Relaxed surfaces of KSbB2O6 (R-3)

Miller indices refer to the conventional cell with roughly a = 4.9 Å, c = 18.3 Å. A slab's termination, or an adsorbate's site, needn't be the most stable one. Unless it was free, the lattice is the bulk crystal's, which may come from another functional.

A (10-14) slab (8 B, 4 K, 24 O and 4 Sb atoms), relaxed in r2SCAN:
40
Lattice="4.8856 0 0 0 8.2971 0 0 0 27.2568" pbc="T T F"
O 4.618 0.769 8.255
O 0.996 4.917 8.433
K 2.297 7.932 8.625
B 0.083 1.912 8.72
O 1.504 2.233 8.767
O 3.593 5.444 8.994
Sb 2.472 3.841 9.19
B 0.073 5.532 9.254
O 4.158 2.887 9.389
O 0.537 6.351 10.242
O 1.987 3.953 11.056
O 3.3 7.711 11.535
B 2.453 4.928 11.936
K 4.82 2.459 12.021
O 3.805 5.022 12.098
Sb 4.885 6.685 12.107
O 1.086 0.028 12.152
B 2.444 0.111 12.35
O 1.572 5.62 12.706
O 2.936 1.028 13.248
O 4.392 6.935 14.009
O 0.871 2.344 14.551
B 4.884 7.853 14.907
O 1.357 7.936 15.104
Sb 2.444 1.278 15.15
O 3.523 2.942 15.159
K 2.509 5.504 15.236
B 4.876 3.036 15.321
O 4.028 0.252 15.722
O 0.456 4.011 16.201
O 1.906 1.612 17.015
O 3.17 5.077 17.867
B 2.37 2.432 18.003
Sb 4.856 4.122 18.067
O 3.735 2.52 18.263
O 0.939 5.731 18.49
B 2.36 6.052 18.536
K 0.145 0.032 18.632
O 1.447 3.047 18.824
O 2.711 7.195 19.001
